Relaxed point defects in CaB2Ge2O8 (Pnma)

Each is one defect in a periodic cell, named by the atoms that it adds and removes. Nearby atoms may have rearranged, and its site needn't be the most stable one. Unless it was free, the lattice is the bulk crystal's, which may come from another functional.

Ca in place of one Ge atom (B16Ca9Ge15O64, charge -2), loosely relaxed in r2SCAN:
104
Lattice="-8.0977 -7.9656 0 8.0977 -7.9656 0 0 -7.9656 9.0074" pbc="T T T"
O -2.705 -5.87 0.271
O 1.705 -7.867 0.351
O 1.554 -11.842 0.542
O -6.617 -7.992 0.502
Ca 3.086 -6.066 0.547
O 5.484 -6.114 0.527
O 1.644 -3.957 0.518
B -2.341 -7.22 0.639
Ca -5.118 -6.003 0.62
B -1.989 -4.66 0.63
B -2.014 -12.77 0.696
O -3.465 -8.16 0.734
B 6.044 -7.411 0.814
O -3.103 -11.837 1.11
O 5.127 -11.617 1.158
O 4.936 -8.321 1.235
O -0.756 -10.121 1.453
O -0.388 -2.097 1.492
O -0.906 -12.865 1.632
Ca 0.097 -8.197 1.63
O -0.861 -4.924 1.573
Ge 0.33 -16.441 1.732
Ge 0.227 -11.498 1.684
Ge 0.382 -3.662 1.706
O -1.029 -15.34 1.857
O -1.913 -7.252 2.083
Ge -3.45 -8.226 2.61
O 3.168 -15.204 2.729
O 3.123 -12.674 2.741
O -4.982 -12.643 2.844
Ge -3.631 -11.517 2.755
Ge 4.438 -11.521 2.774
O -4.155 -9.862 2.841
O 2.923 -7.238 2.796
Ge 4.266 -8.355 2.885
O 3.64 -9.989 3.102
O 1.04 -16.301 3.33
O 0.946 -11.676 3.313
O -7.15 -11.69 3.375
B 2.116 -15.295 3.71
B 2.023 -12.643 3.715
O 0.728 -7.964 3.67
Ca -0.94 -13.953 3.847
O 1.445 -13.979 3.839
B -6.008 -12.555 3.868
O -2.417 -11.974 3.948
O 5.723 -11.885 3.913
B 1.92 -7.247 3.925
Ca -0.944 -6.08 4.023
O -2.602 -15.908 4.095
O -2.8 -7.976 4.302
O 1.571 -5.865 4.284
O 2.523 -15.913 4.984
O 2.475 -12.01 4.998
O -5.511 -11.725 5.019
O -1.398 -9.962 5.016
Ca 0.998 -9.892 5.036
O 2.623 -8.083 5.011
O -1.398 -17.868 5.097
Ca 1.011 -17.861 5.161
B -1.965 -11.302 5.194
B 6.105 -11.24 5.202
B -2.023 -16.563 5.317
B -2.042 -8.71 5.34
O -0.866 -12.242 5.592
O 7.165 -12.226 5.634
O -0.97 -15.566 5.699
O -1.027 -7.67 5.758
O -3.725 -13.915 5.904
O 4.543 -13.91 5.888
Ge 3.879 -15.553 6.042
O 4.999 -11.182 6.141
Ge 3.72 -12.39 6.18
Ge -4.388 -12.324 6.24
O -2.987 -11.281 6.23
Ge -4.375 -15.51 6.254
O -3.007 -16.611 6.411
O -3.005 -8.819 6.413
O 1.012 -16.631 7.196
Ge -0.289 -12.327 7.25
Ge -0.333 -20.356 7.284
O 0.953 -19.169 7.288
Ge -0.279 -15.473 7.342
O 1.051 -11.21 7.252
O 0.932 -8.749 7.273
Ge -0.372 -7.593 7.38
O 0.446 -13.887 7.538
O 0.362 -21.938 7.615
O 3.198 -15.576 7.674
O -5.161 -15.52 7.815
O -5.008 -12.23 7.886
O 3.179 -12.209 7.851
B 2.128 -16.489 8.203
B 2.031 -19.177 8.291
B -6.091 -16.599 8.255
B 2.093 -11.251 8.263
O -1.628 -20.053 8.417
O -5.423 -17.885 8.422
O 2.681 -17.884 8.362
Ca 5.017 -17.933 8.424
Ca -3.016 -18.051 8.454
O -1.474 -11.866 8.461
O 6.602 -16.082 8.629
O -1.337 -15.826 8.72

Ca in place of one Ge atom (B16Ca9Ge15O64, charge -1, atomic moments summing to 0.9 μB), loosely relaxed in r2SCAN:
104
Lattice="-8.0977 -7.9656 0 8.0977 -7.9656 0 0 -7.9656 9.0074" pbc="T T T"
O 1.776 -7.85 0.334
O -2.709 -5.882 0.284
O -6.634 -7.99 0.49
O 5.518 -6.1 0.498
O 1.659 -3.965 0.519
O 1.583 -11.818 0.554
Ca -5.124 -6.009 0.627
Ca 3.188 -5.945 0.559
B -1.987 -4.676 0.64
B -1.987 -12.754 0.688
O -3.477 -8.172 0.739
B -2.358 -7.23 0.657
B 6.053 -7.403 0.802
O -3.097 -11.846 1.113
O 5.134 -11.628 1.164
O 4.908 -8.287 1.21
O -0.721 -10.1 1.467
O -0.387 -2.111 1.483
O -0.884 -12.857 1.622
O -0.854 -4.943 1.582
Ge 0.322 -16.447 1.725
Ge 0.248 -11.49 1.694
Ca 0.086 -8.163 1.664
Ge 0.387 -3.675 1.702
O -1.04 -15.347 1.858
O -1.94 -7.266 2.11
Ge -3.475 -8.237 2.617
O 3.149 -15.216 2.729
O 2.831 -7.311 2.738
O 3.124 -12.693 2.751
Ge -3.619 -11.524 2.763
Ge 4.435 -11.535 2.773
O -4.167 -9.879 2.843
O -4.949 -12.686 2.852
Ge 4.253 -8.365 2.863
O 3.633 -9.998 3.079
O 1.026 -16.317 3.327
O 0.949 -11.691 3.323
O -7.13 -11.713 3.363
B 2.095 -15.311 3.707
B 2.022 -12.662 3.72
O 0.692 -7.984 3.72
O 1.436 -13.992 3.84
Ca -0.937 -13.939 3.831
B -5.994 -12.576 3.865
O 5.717 -11.892 3.921
B 1.901 -7.266 3.942
O -2.4 -11.968 3.954
Ca -0.992 -6.033 4.039
O -2.641 -15.886 4.082
O -2.85 -7.995 4.328
O 1.579 -5.886 4.281
O 2.501 -15.929 4.987
O 2.47 -12.028 5.006
O -5.507 -11.738 5.013
O -1.393 -9.956 5.034
O 2.632 -8.081 4.993
O -1.419 -17.85 5.065
Ca 0.995 -17.883 5.139
Ca 1.004 -9.943 5.063
B -1.955 -11.3 5.203
B 6.101 -11.224 5.198
B -2.048 -16.556 5.295
B -2.048 -8.713 5.356
O -0.852 -12.24 5.601
O 7.184 -12.185 5.633
O -0.979 -15.564 5.672
O -1.049 -7.652 5.755
O -3.723 -13.911 5.916
O 4.557 -13.908 5.877
Ge 3.894 -15.553 5.989
O 5.001 -11.173 6.14
Ge 3.732 -12.388 6.173
Ge -4.378 -12.317 6.24
O -2.976 -11.277 6.236
Ge -4.384 -15.503 6.254
O -3.011 -16.601 6.405
O -3.011 -8.82 6.442
O 0.988 -16.61 7.245
Ge -0.324 -20.336 7.283
O 0.97 -19.152 7.298
Ge -0.339 -15.468 7.319
Ge -0.282 -12.338 7.26
O 1.053 -11.218 7.258
O 0.931 -8.747 7.254
Ge -0.369 -7.584 7.369
O 0.361 -21.925 7.604
O 3.178 -15.545 7.636
O 0.432 -13.911 7.575
O -5.164 -15.518 7.816
O 3.194 -12.199 7.847
O -4.984 -12.189 7.891
B 2.162 -16.49 8.143
B -6.101 -16.597 8.25
B 2.039 -19.173 8.301
B 2.097 -11.248 8.263
O -1.61 -20.019 8.421
Ca -3.037 -18.051 8.44
Ca 5.076 -17.961 8.437
O -5.432 -17.881 8.421
O 2.692 -17.852 8.388
O -1.469 -11.885 8.47
O 6.614 -16.084 8.625
O -1.33 -15.835 8.741

B in place of one O atom (B17Ca8Ge16O63, charge +1), loosely relaxed in r2SCAN:
104
Lattice="-8.0977 -7.9656 0 8.0977 -7.9656 0 0 -7.9656 9.0074" pbc="T T T"
O 1.482 -11.903 0.463
O 1.658 -7.955 0.465
O -6.559 -7.873 0.533
O -2.559 -6.023 0.461
O 5.413 -6.01 0.511
Ca 3.059 -5.98 0.596
Ca -5.029 -5.93 0.595
O 1.508 -4.011 0.551
B -2.095 -12.646 0.674
B -1.96 -7.319 0.697
B 6.054 -7.308 0.707
B -2.063 -4.697 0.745
O -3.145 -11.668 1.11
O 5.039 -8.352 1.14
O 4.848 -11.851 1.174
O -3.045 -8.258 1.158
O -0.378 -9.939 1.398
O -0.35 -1.973 1.533
O -1.019 -12.696 1.631
Ge 0.429 -8.4 1.644
Ge 0.348 -16.303 1.737
O -0.988 -15.179 1.697
Ge 0.284 -11.536 1.7
O -0.866 -7.21 1.668
Ge 0.311 -3.586 1.76
O -1.097 -4.652 1.862
O 2.75 -12.518 2.694
O 3.114 -15.119 2.793
O -5.008 -12.73 2.766
Ge 4.33 -11.83 2.847
Ge -3.711 -11.545 2.777
Ge 4.563 -8.509 2.828
Ge -3.711 -8.382 2.782
O 3.177 -7.422 2.808
O -4.464 -9.963 3.004
O 0.985 -8.301 3.325
O 0.936 -16.105 3.385
O -7.184 -11.768 3.402
O 0.649 -11.768 3.422
O 4.307 -10.176 3.404
B 2.065 -15.221 3.832
B -6.042 -12.68 3.785
B 1.854 -12.53 3.846
B 2.108 -7.396 3.79
Ca -0.8 -6.168 3.778
Ca -0.924 -13.874 3.855
O -2.423 -8.064 3.937
O -2.366 -15.872 3.992
O 5 -13.196 4.003
O -2.497 -11.966 3.98
O 1.538 -6.062 3.997
O 1.53 -13.903 4.214
O 2.583 -16.02 4.967
O -5.592 -11.928 4.994
O 2.368 -11.667 4.97
O 2.514 -8.086 5.044
Ca 1.126 -17.883 5.098
O -1.394 -10.024 5.054
O -1.32 -17.804 5.193
B 4.432 -13.641 5.163
B -2.021 -11.322 5.242
Ca 0.895 -9.886 5.187
B -1.987 -8.72 5.205
B -1.947 -16.423 5.281
B -1.932 -18.934 5.649
O -0.906 -7.725 5.612
O -0.891 -15.475 5.668
O -0.988 -12.308 5.702
O 6.947 -12.144 5.695
O -3.741 -13.936 5.892
Ge 3.863 -15.442 6.074
Ge -4.413 -15.512 6.24
Ge -4.413 -12.359 6.216
Ge 3.58 -12.183 6.19
O -3.077 -11.234 6.246
O 4.908 -10.947 6.186
O -3.024 -8.754 6.204
O -2.982 -16.508 6.276
O 0.934 -19.131 7.226
O 1.041 -16.598 7.212
Ge -0.352 -20.31 7.306
Ge -0.289 -15.468 7.32
O 0.912 -11.163 7.341
O 0.993 -8.666 7.308
Ge -0.346 -7.55 7.282
O 0.381 -21.886 7.441
Ge -0.38 -12.349 7.354
O 3.197 -15.579 7.745
O 0.367 -13.893 7.736
O -4.963 -15.657 7.908
O -5.054 -12.248 7.85
O 3.07 -12.145 7.872
B 2.006 -19.2 8.242
B 2.116 -16.556 8.182
Ca 5.031 -17.91 8.339
B -6.079 -16.574 8.339
B 1.968 -11.231 8.347
O -1.663 -19.942 8.406
O 2.662 -17.903 8.374
Ca -3.126 -17.85 8.459
O -1.479 -16.012 8.499
O 6.523 -15.923 8.453
O -5.533 -17.892 8.591
O -1.561 -11.888 8.587

B in place of one O atom (B17Ca8Ge16O63, charge +3), loosely relaxed in r2SCAN:
104
Lattice="-8.0977 -7.9656 0 8.0977 -7.9656 0 0 -7.9656 9.0074" pbc="T T T"
O 1.349 -11.944 0.427
O 1.559 -7.903 0.529
O -2.605 -6.023 0.511
Ca -5.148 -5.898 0.466
O 1.554 -4.017 0.54
O -6.432 -7.976 0.635
B -1.932 -7.3 0.645
O 5.424 -6.012 0.645
Ca 3.055 -5.973 0.718
B -2.056 -4.69 0.717
B -2.078 -12.65 0.753
B 6.079 -7.309 0.784
O -2.959 -8.415 1.002
O 4.872 -11.746 1.082
O -3.142 -11.642 1.138
O 5.085 -8.362 1.202
O -0.404 -9.925 1.462
O -0.329 -1.976 1.561
Ge 0.383 -8.384 1.738
O -0.922 -7.213 1.7
Ge 0.345 -3.586 1.737
Ge 0.38 -16.328 1.772
O -0.925 -15.173 1.762
O -1.036 -12.657 1.753
Ge 0.283 -11.506 1.769
O -1.063 -4.644 1.798
O 2.639 -12.541 2.604
Ge -3.682 -8.419 2.56
O -4.559 -6.832 2.643
Ge 4.175 -11.721 2.68
O -4.987 -12.696 2.812
Ge -3.722 -11.495 2.791
Ge 4.479 -8.508 2.845
O 3.144 -7.369 2.82
O -4.446 -9.875 3.089
O 1.1 -16.257 3.41
B 4.611 -14.299 3.38
O -7.19 -11.805 3.406
O 3.983 -10.132 3.358
O 0.946 -8.238 3.417
O 0.728 -11.597 3.496
O 4.999 -13.031 3.681
B -6.016 -12.661 3.836
B 1.793 -12.571 3.801
O -2.681 -7.411 3.75
B 2.113 -7.371 3.848
Ca -0.671 -5.975 3.822
O 1.199 -13.929 3.929
Ca -1.207 -13.845 3.903
O -2.415 -15.983 4.018
O -2.502 -11.794 4.01
B 1.674 -15.193 4.111
O 1.597 -6.033 4.106
O 2.457 -12.072 5.01
O -5.557 -11.891 5.02
O 2.532 -15.668 5.082
O 2.568 -8.086 5.068
O -1.383 -18.007 5.151
Ca 1.087 -17.955 5.171
Ca 1.033 -9.956 5.227
O -1.458 -9.825 5.165
B -1.964 -16.608 5.264
B -2.065 -11.193 5.293
O -0.843 -15.696 5.611
B 6.192 -11.235 5.581
B -1.929 -8.613 5.602
O 7.076 -12.319 5.728
O -1 -12.146 5.687
O -0.976 -7.583 5.759
O -3.664 -13.927 5.953
O 4.9 -11.363 6.005
O 4.915 -16.446 6.136
Ge 3.629 -12.617 6.226
O -3.003 -16.676 6.272
Ge -4.341 -15.534 6.258
Ge 3.696 -15.153 6.347
Ge -4.387 -12.346 6.252
O -3.127 -11.12 6.275
O 0.933 -19.094 7.241
O 1.12 -16.591 7.246
Ge -0.241 -15.49 7.259
Ge -0.344 -12.333 7.315
O 0.999 -11.206 7.306
Ge -0.28 -20.342 7.393
O 0.992 -8.7 7.381
Ge -0.266 -7.502 7.404
O 0.456 -13.89 7.454
O 0.53 -21.885 7.595
O -4.955 -15.656 7.905
O -5.058 -12.187 7.869
O 3.145 -12.239 7.884
O 3.223 -15.628 7.979
B 1.969 -19.17 8.292
Ca -3.077 -18.002 8.329
B 2.079 -16.563 8.331
B 2.049 -11.283 8.31
O -1.638 -20.008 8.448
Ca 4.971 -17.908 8.43
B -6.012 -16.625 8.356
O -1.444 -15.918 8.437
O -5.441 -17.941 8.532
O 6.537 -15.885 8.502
O -1.551 -11.938 8.527
O 2.595 -17.903 8.578

B in place of one O atom (B17Ca8Ge16O63, charge +5), loosely relaxed in r2SCAN:
104
Lattice="-8.0977 -7.9656 0 8.0977 -7.9656 0 0 -7.9656 9.0074" pbc="T T T"
O 1.467 -7.927 0.421
O -2.59 -5.976 0.427
O 1.465 -4.022 0.419
Ca -4.969 -5.974 0.468
B -1.962 -7.241 0.65
B -1.961 -4.71 0.648
O 1.721 -11.922 0.676
O -6.376 -7.992 0.68
B -2.118 -12.614 0.754
B 5.981 -7.299 0.755
Ca 2.999 -5.973 0.762
O 5.356 -5.974 0.785
O 5.012 -11.71 1.023
O -3.087 -8.205 1.026
O -3.104 -11.568 1.154
O 4.996 -8.347 1.155
O -0.357 -9.967 1.497
O -0.357 -1.983 1.494
Ge 0.371 -16.346 1.72
O -0.955 -15.22 1.677
O -0.958 -12.658 1.676
Ge 0.37 -11.534 1.718
Ge 0.344 -8.368 1.707
O -0.966 -7.213 1.683
O -0.966 -4.74 1.681
Ge 0.343 -3.583 1.705
Ge 4.564 -11.506 2.698
Ge -3.534 -8.409 2.701
O -5.079 -12.657 2.757
Ge -3.799 -11.474 2.763
Ge 4.299 -8.438 2.763
O 3.02 -7.255 2.759
O 3.218 -15.22 3.047
O 3.221 -12.661 3.046
O 3.642 -10.053 3.044
O -4.456 -9.861 3.047
O 0.986 -16.091 3.44
O 0.986 -11.801 3.437
O -7.197 -11.692 3.369
O 0.903 -8.223 3.369
Ca -1.508 -13.939 3.736
B 2.155 -15.521 3.783
B -6.095 -12.627 3.797
B 2.157 -12.363 3.78
B 2.003 -7.286 3.798
Ca -0.896 -5.974 3.845
O 5.779 -11.941 3.87
O -2.322 -7.969 3.872
O -2.624 -15.942 3.98
O -2.624 -11.939 3.977
O 1.442 -5.974 4.025
O -1.447 -17.876 4.976
O -5.616 -11.911 5.025
O -1.448 -10.002 4.972
O 2.481 -8.002 5.027
B 6.101 -11.23 5.112
B -1.996 -8.683 5.112
Ca 0.826 -18.241 5.247
B -2.067 -16.584 5.183
O 2.194 -15.121 5.237
O 2.197 -12.763 5.235
B -2.066 -11.295 5.18
Ca 0.824 -9.638 5.249
O -0.954 -15.597 5.51
O -0.952 -12.281 5.508
B 1.619 -13.941 5.747
O 7.144 -12.139 5.684
O -0.951 -7.774 5.683
O -3.695 -13.94 5.896
O 4.859 -11.092 5.949
O 4.72 -13.94 6.039
O -3.236 -8.822 5.953
Ge -4.401 -15.517 6.214
Ge -4.4 -12.362 6.213
O -3.03 -16.619 6.271
O -3.03 -11.26 6.268
Ge 3.937 -15.448 6.423
Ge 3.934 -12.433 6.419
O 0.701 -13.94 6.788
O 1.1 -16.665 7.135
Ge -0.284 -15.613 7.119
Ge -0.283 -12.267 7.117
O 1.101 -11.214 7.132
Ge -0.416 -20.357 7.354
Ge -0.417 -7.52 7.354
O 0.859 -19.162 7.498
O 0.857 -8.716 7.502
O 0.374 -21.905 7.579
O -5.035 -15.649 7.854
O 3.133 -15.578 7.93
O 3.133 -12.299 7.928
O -5.034 -12.23 7.853
B 2.036 -16.624 8.284
B 2.035 -11.255 8.282
O -1.804 -20.063 8.389
B 2.037 -19.237 8.361
Ca 5.035 -17.978 8.378
Ca -3.065 -17.868 8.379
B -6.061 -16.607 8.363
O -1.404 -15.849 8.411
O 6.293 -15.779 8.389
O -1.404 -12.035 8.409
O -5.458 -17.941 8.486
O 2.642 -17.903 8.486

B in place of one O atom (B17Ca8Ge16O63, charge -1), loosely relaxed in r2SCAN:
104
Lattice="-8.0977 -7.9656 0 8.0977 -7.9656 0 0 -7.9656 9.0074" pbc="T T T"
O 5.65 -5.998 0.258
O -6.416 -7.986 0.447
O -2.686 -5.914 0.49
O 1.472 -11.743 0.565
B 6.15 -7.341 0.626
Ca 3.344 -5.825 0.627
O 1.664 -3.965 0.556
B -1.979 -12.668 0.664
B -2.168 -7.258 0.686
Ca -5.031 -5.949 0.672
B -2.041 -4.611 0.73
O -3.29 -8.206 1.049
O -3.191 -11.842 1.101
O 5.085 -8.193 1.12
B 1.801 -8.131 1.119
O 5.042 -11.594 1.183
O -0.279 -2.002 1.349
Ge 0.43 -16.357 1.646
O -0.841 -15.165 1.587
O -1.004 -12.756 1.737
O -0.934 -4.736 1.692
Ge 0.39 -3.582 1.709
Ge 0.196 -11.482 1.757
O -0.894 -10.08 1.827
O -1.212 -7.248 1.757
Ge -0.009 -8.539 1.894
O 2.301 -7.39 2.132
Ge -3.726 -8.429 2.747
O 3.137 -12.537 2.796
Ge -3.689 -11.587 2.784
Ge 4.427 -11.298 2.821
O 3.151 -15.137 2.85
O -4.979 -12.791 2.885
Ge 4.664 -8.004 2.942
O -4.471 -10.012 2.973
O 3.791 -9.693 3.01
O 1.021 -16.191 3.305
O 0.947 -11.585 3.349
O -7.082 -11.593 3.355
O 0.48 -8.167 3.611
B 2.04 -12.537 3.744
B 1.63 -7.31 3.727
O -1.83 -16.478 3.756
B 2.039 -15.201 3.778
Ca -0.953 -14.089 3.839
B -6.104 -12.637 3.807
O 1.441 -13.874 3.9
Ca -1.14 -6.007 3.873
O 1.283 -5.941 3.922
O -2.438 -11.905 3.962
O 5.672 -11.812 3.992
O -2.502 -8.097 3.96
O 2.438 -7.937 4.784
O 2.461 -11.883 5.027
Ca 1.086 -17.884 5.148
B -1.796 -16.744 5.147
O 2.409 -15.87 5.076
O -5.669 -12.003 5.087
O -1.407 -9.975 5.186
Ca 0.96 -9.984 5.157
B -2.027 -11.302 5.255
B 6.142 -11.336 5.319
B -2.062 -8.674 5.267
O -1.208 -18.064 5.422
O -0.826 -15.681 5.688
O 7.08 -12.437 5.708
O -0.966 -12.303 5.651
O -1.081 -7.609 5.682
O 4.39 -13.942 5.806
O -3.063 -16.675 5.924
O -3.673 -13.941 5.896
Ge -4.394 -15.543 5.978
Ge 3.673 -15.492 6.246
Ge 3.69 -12.373 6.177
O -3.109 -11.256 6.233
O -3.164 -8.737 6.219
Ge -4.43 -12.401 6.275
O 5.025 -11.252 6.273
O 1.024 -8.67 7.179
Ge -0.304 -20.312 7.316
O 0.994 -19.128 7.26
Ge -0.379 -12.378 7.308
O 0.935 -11.22 7.322
Ge -0.316 -7.536 7.257
Ge -0.34 -15.522 7.37
O 0.396 -21.899 7.649
O 1.007 -16.601 7.575
O -4.92 -15.699 7.676
O 0.33 -13.932 7.71
O 3.065 -12.301 7.817
O 3.148 -15.514 7.929
O -5.056 -12.281 7.927
B -5.992 -16.612 8.171
B 2.034 -19.167 8.297
Ca -3.062 -17.88 8.275
B 2.039 -11.296 8.267
O -5.424 -17.95 8.353
O 2.755 -17.905 8.394
Ca 5.103 -17.889 8.444
O 6.637 -16.069 8.447
B 2.177 -16.532 8.472
O -1.66 -15.926 8.467
O -1.582 -11.902 8.489
O -1.451 -19.783 8.555

B in place of one O atom (B17Ca8Ge16O63, charge -3), loosely relaxed in r2SCAN:
104
Lattice="-8.0977 -7.9656 0 8.0977 -7.9656 0 0 -7.9656 9.0074" pbc="T T T"
O 1.462 -12.125 0.317
Ca 3.043 -5.931 0.407
O 1.484 -3.979 0.426
O 1.522 -7.879 0.486
O -6.534 -7.877 0.612
O -2.619 -5.971 0.584
O 5.43 -6.032 0.601
B -2.023 -7.298 0.73
Ca -4.964 -5.976 0.723
B -1.985 -4.663 0.735
B -2.132 -12.616 0.76
B 6.054 -7.347 0.756
O -3.117 -8.268 1.099
O 5.14 -11.587 1.196
O 5.026 -8.325 1.212
O -3.187 -11.707 1.26
O -0.318 -9.966 1.314
O -0.313 -1.983 1.495
Ge 0.355 -11.575 1.559
O -0.959 -15.222 1.748
O -0.997 -12.674 1.692
Ge 0.355 -8.389 1.699
O -0.91 -4.785 1.705
Ge 0.364 -3.588 1.72
Ge 0.392 -16.338 1.822
O -0.995 -7.272 1.765
O -5.228 -12.78 2.515
O 3.182 -12.608 2.789
Ge 4.518 -11.46 2.83
Ge -3.687 -8.484 2.766
O 3.028 -7.252 2.805
O 3.175 -15.203 2.856
Ge -3.899 -11.666 2.917
O -4.531 -10.006 2.944
Ge 4.411 -8.31 2.855
O 0.983 -11.635 3.224
O 3.76 -9.909 3.178
O -7.224 -11.731 3.396
O 0.929 -8.297 3.362
O 1.018 -16.223 3.463
B -6.104 -12.696 3.682
B 2.057 -12.558 3.746
Ca -0.915 -13.87 3.807
B 1.993 -7.33 3.816
B 2.113 -15.228 3.88
O 1.476 -13.896 3.889
O 5.84 -11.737 3.939
O -2.374 -8.238 3.889
Ca -1.084 -6.025 3.931
O -2.554 -15.635 4.048
O -2.541 -12.096 3.966
O 1.404 -6.011 4.055
O -5.259 -11.919 4.622
O -1.452 -17.626 4.937
O 2.42 -11.881 5.002
O -1.417 -10.19 5.031
O 2.55 -15.793 5.146
Ca 0.934 -9.958 5.118
O 2.456 -8.046 5.051
Ca 0.932 -18.069 5.229
B -2.101 -11.459 5.241
B 6.098 -10.974 5.222
B -2.007 -8.875 5.195
B -2.018 -16.349 5.254
O -0.87 -7.973 5.598
O -0.91 -15.439 5.688
O -1.007 -12.432 5.67
O -0.904 -19.694 5.857
O -4.027 -13.824 5.977
B 4.991 -13.831 5.998
Ge 3.779 -12.334 6.108
O 4.904 -10.901 6.079
O -3.124 -11.334 6.231
O -3.079 -8.894 6.158
O -3.031 -16.423 6.298
Ge -4.487 -15.453 6.267
Ge 3.941 -15.424 6.26
Ge -4.668 -12.209 6.345
O 1.87 -19.358 6.911
Ge 6.488 -12.953 6.995
O 0.917 -11.141 7.236
O 0.946 -16.814 7.342
Ge -0.252 -15.516 7.324
Ge -0.307 -12.403 7.284
Ge -0.437 -7.603 7.273
O -0.069 -21.831 7.362
O 0.974 -8.625 7.367
O 0.512 -13.943 7.611
O 3.104 -12.049 7.79
O 3.164 -15.827 7.872
O -5.022 -15.59 7.942
O -4.573 -12.18 8.218
B 2.004 -11.193 8.243
B 2.283 -19.332 8.33
Ca 4.957 -18.009 8.341
B 2.059 -16.679 8.337
Ca -3.133 -17.979 8.376
B -6.093 -16.53 8.373
O -1.745 -19.926 8.504
O 6.487 -16.02 8.515
O -1.502 -15.898 8.502
O -1.511 -11.981 8.489
O -5.534 -17.852 8.557
O 2.566 -17.964 8.776

B in place of one O atom (B17Ca8Ge16O63, charge +2, atomic moments summing to 0.7 μB), loosely relaxed in r2SCAN:
104
Lattice="-8.0977 -7.9656 0 8.0977 -7.9656 0 0 -7.9656 9.0074" pbc="T T T"
O 1.342 -11.944 0.426
O -2.558 -5.964 0.4
O 1.531 -7.906 0.525
Ca -5.014 -6.011 0.525
O 1.561 -4.02 0.52
O -6.455 -7.969 0.6
B -1.997 -7.289 0.632
O 5.44 -6.021 0.646
Ca 3.07 -5.971 0.715
B -2.031 -4.647 0.681
B -2.092 -12.644 0.77
B 6.097 -7.315 0.805
O -3.104 -8.24 0.956
O -3.165 -11.665 1.135
O 4.891 -11.716 1.065
O 5.09 -8.364 1.208
O -0.422 -9.927 1.449
O -0.305 -1.975 1.592
Ge 0.331 -8.366 1.726
O -0.995 -7.222 1.726
Ge 0.369 -3.588 1.734
Ge 0.407 -16.324 1.785
O -0.916 -15.18 1.791
O -1.042 -12.653 1.767
Ge 0.276 -11.503 1.761
O -1.041 -4.641 1.762
O 2.657 -12.585 2.571
Ge 4.183 -11.732 2.66
Ge -3.432 -8.571 2.695
O -4.451 -6.926 2.75
O -4.982 -12.733 2.822
Ge -3.811 -11.417 2.769
O -4.729 -9.887 2.844
Ge 4.466 -8.518 2.84
O 3.128 -7.383 2.802
O 3.944 -10.14 3.32
O 1.096 -16.25 3.427
O -7.195 -11.841 3.406
O 0.932 -8.253 3.396
B 4.648 -14.311 3.481
O 0.75 -11.604 3.477
O 5.011 -12.98 3.681
B -6.011 -12.694 3.834
B 1.821 -12.584 3.774
B 2.098 -7.391 3.83
Ca -0.685 -5.927 3.837
O 1.226 -13.93 3.931
Ca -1.222 -13.826 3.893
O -2.435 -15.986 4.022
O -2.572 -11.748 3.994
O -2.58 -7.265 3.992
B 1.713 -15.198 4.108
O 1.593 -6.059 4.116
O 2.484 -12.073 4.983
O -5.568 -11.918 5.027
O 2.568 -8.116 5.044
Ca 1.111 -17.963 5.144
O 2.519 -15.686 5.119
O -1.38 -18 5.156
Ca 1.009 -9.956 5.201
O -1.477 -9.812 5.166
B -1.969 -16.605 5.267
B -2.107 -11.168 5.266
O -0.866 -15.674 5.611
B 6.191 -11.226 5.594
B -1.921 -8.584 5.608
O 7.078 -12.306 5.746
O -1.035 -12.136 5.659
O -0.924 -7.605 5.794
O -3.675 -13.937 5.946
O 4.899 -11.348 6.017
O 4.946 -16.438 6.22
Ge -4.351 -15.547 6.238
Ge 3.653 -12.632 6.206
O -3.005 -16.679 6.277
Ge 3.719 -15.14 6.345
Ge -4.401 -12.359 6.265
O -3.155 -11.113 6.273
O 0.953 -19.108 7.233
O 1.1 -16.599 7.241
Ge -0.261 -15.494 7.262
Ge -0.358 -12.313 7.283
O 1.017 -11.223 7.265
Ge -0.275 -20.342 7.409
O 0.997 -8.727 7.37
Ge -0.242 -7.509 7.432
O 0.407 -13.884 7.457
O 0.535 -21.883 7.6
O -4.968 -15.667 7.878
O 3.141 -12.264 7.862
O -5.052 -12.216 7.894
O 3.198 -15.618 7.971
B 1.978 -19.188 8.299
B -6.011 -16.643 8.34
B 2.063 -16.564 8.324
B 2.061 -11.298 8.284
Ca -3.066 -17.944 8.407
Ca 4.976 -17.879 8.413
O -1.631 -19.996 8.464
O -5.436 -17.956 8.509
O -1.434 -15.956 8.46
O 6.572 -15.9 8.54
O -1.519 -11.849 8.517
O 2.596 -17.904 8.565
